Relaxed structures: Pm-3m NiAl(110) on F-43m BAs(110)

4 cells of NiAl(110) on 3 of BAs(110), with [001] along [1-1-2]; the film is strained by +2.5% and +2.5% in the plane and −1.1% along its normal. The learned potential PET-MAD placed the film on the substrate, for up to three pairs of terminations. DFT then relaxed up to 6 Å on each side of the interface, with the rest of the substrate held and the rest of the film rigid, and the same atoms of each slab alone.

The interface (24 Al, 42 As, 42 B and 24 Ni atoms), relaxed in r2SCAN+rVV10:
132
Lattice="3.3803 4.7805 0 -6.7606 4.7805 0 0 0 48" pbc="T T F"
As -0.003 1.116 6.961
As -3.384 5.897 6.961
As -0.003 5.897 6.961
B -1.693 2.119 7.488
B -5.073 6.899 7.488
B -1.693 6.899 7.488
As -5.071 3.611 8.803
As -1.69 3.611 8.803
As 1.69 3.611 8.803
B -3.381 4.776 8.787
B -0.001 4.776 8.787
B -3.381 9.556 8.787
As 0.003 1.188 10.489
B -1.688 2.383 10.506
As -3.378 5.969 10.489
As 0.003 5.969 10.489
B -5.068 7.164 10.506
B -1.688 7.164 10.506
B 0 0 12.181
As -5.07 3.585 12.181
As -1.69 3.585 12.181
As 1.69 3.585 12.181
B -3.38 4.78 12.181
B 0 4.78 12.181
As 0 1.195 13.871
B -1.69 2.39 13.871
B 1.69 2.39 13.871
As -3.38 5.976 13.871
As 0 5.976 13.871
B -1.69 7.171 13.871
B 0 0 15.561
As -5.07 3.585 15.561
As -1.69 3.585 15.561
As 1.69 3.585 15.561
B -3.38 4.78 15.561
B 0 4.78 15.561
As 0 1.195 17.251
B -1.69 2.39 17.251
B 1.69 2.39 17.251
As -3.38 5.976 17.251
As 0 5.976 17.251
B -1.69 7.171 17.251
B 0 0 18.942
As -5.07 3.585 18.942
As -1.69 3.585 18.942
As 1.69 3.585 18.942
B -3.38 4.78 18.942
B 0 4.78 18.942
As 0 1.195 20.632
B -1.69 2.39 20.632
B 1.69 2.39 20.632
As -3.38 5.976 20.632
As 0 5.976 20.632
B -1.69 7.171 20.632
B 0 0 22.322
As -5.07 3.585 22.322
As -1.69 3.585 22.322
As 1.69 3.585 22.322
B -3.38 4.78 22.322
B 0 4.78 22.322
As 0 1.195 24.012
B -1.69 2.39 24.012
B 1.69 2.39 24.012
As -3.38 5.976 24.012
As 0 5.976 24.012
B -1.69 7.171 24.012
B -0.004 0.003 25.72
As -1.686 3.588 25.686
As 1.689 3.585 25.713
B -3.385 4.77 25.705
B 0.003 4.771 25.675
As -1.7 8.371 25.689
B -1.697 2.359 27.326
As 0.004 5.984 27.342
B -1.696 7.12 27.309
As -3.399 5.974 27.409
B -5.071 7.146 27.381
As 0.002 1.186 27.456
B -0.013 4.787 28.942
As -1.693 3.635 28.962
As -1.664 8.274 29.002
As 1.653 3.588 29.095
B -3.4 4.781 29.093
B -3.368 9.528 29.145
Ni -2.547 5.012 31.022
Al 0.105 5.15 31.041
Al -1.474 2.545 31.104
Al -4.956 5.141 31.08
Ni 2.781 5.059 31.149
Al -3.242 7.374 31.142
Ni 1.104 2.675 31.21
Ni -0.849 7.486 31.153
Ni -0.725 3.886 32.97
Ni 0.957 6.252 33.014
Al 0.126 1.495 33.119
Al -3.267 3.861 33.059
Al 1.808 3.897 33.112
Al -1.592 6.231 33.067
Ni -4.146 6.277 33.142
Ni -2.42 8.654 33.097
Al -1.581 2.69 35.053
Ni 0.962 2.688 35.107
Al -4.961 5.058 35.093
Ni -2.446 5.076 35.051
Al 0.099 5.07 35.057
Ni 2.652 5.071 35.083
Al -3.26 7.462 35.09
Ni -0.738 7.46 35.06
Al 0.12 1.479 37.072
Al -3.261 3.869 37.072
Ni -0.727 3.87 37.083
Al 1.81 3.869 37.072
Ni -4.108 6.26 37.083
Al -1.571 6.259 37.072
Ni 0.963 6.26 37.083
Ni -2.418 8.651 37.083
Ni 0.967 2.673 39.025
Ni -2.414 5.063 39.025
Ni 2.657 5.063 39.025
Ni -0.724 7.453 39.025
Al -1.57 2.673 39.075
Al -4.95 5.063 39.075
Al 0.12 5.063 39.075
Al -3.26 7.453 39.075
Ni -0.723 3.868 40.965
Ni -4.103 6.258 40.965
Ni 0.968 6.258 40.965
Ni -2.413 8.648 40.965
Al 0.121 1.478 41.087
Al -3.259 3.869 41.087
Al 1.812 3.869 41.087
Al -1.569 6.259 41.087

The strained slab of Pm-3m NiAl(110) alone (24 Al and 24 Ni atoms), relaxed in r2SCAN+rVV10:
48
Lattice="3.3803 4.7805 0 -6.7606 4.7805 0 0 0 23.04" pbc="T T F"
Al -1.585 2.666 6.471
Al -4.965 5.056 6.471
Al 0.105 5.056 6.47
Al -3.275 7.447 6.471
Ni 0.951 2.666 6.636
Ni -2.43 5.056 6.636
Ni 2.64 5.056 6.636
Ni -0.74 7.446 6.636
Al 0.105 1.471 8.514
Al -3.275 3.861 8.514
Ni -0.74 3.861 8.542
Al 1.795 3.861 8.514
Ni -4.121 6.251 8.542
Al -1.585 6.252 8.514
Ni 0.95 6.251 8.542
Ni -2.43 8.642 8.542
Al -1.586 2.666 10.52
Ni 0.949 2.667 10.504
Al -4.966 5.057 10.52
Ni -2.431 5.057 10.504
Al 0.104 5.057 10.52
Ni 2.64 5.056 10.504
Al -3.276 7.447 10.52
Ni -0.741 7.447 10.504
Al 0.103 1.472 12.51
Al -3.277 3.862 12.51
Ni -0.744 3.863 12.521
Al 1.793 3.862 12.51
Ni -4.124 6.253 12.521
Al -1.587 6.252 12.51
Ni 0.946 6.253 12.521
Ni -2.434 8.643 12.521
Al -1.587 2.665 14.514
Ni 0.95 2.666 14.464
Al -4.967 5.056 14.514
Ni -2.43 5.056 14.464
Al 0.103 5.056 14.514
Ni 2.64 5.056 14.464
Al -3.277 7.446 14.514
Ni -0.74 7.446 14.464
Ni -0.739 3.86 16.404
Ni -4.119 6.251 16.404
Ni 0.951 6.251 16.404
Ni -2.429 8.641 16.404
Al 0.105 1.471 16.525
Al -3.276 3.861 16.525
Al 1.795 3.861 16.525
Al -1.585 6.252 16.525
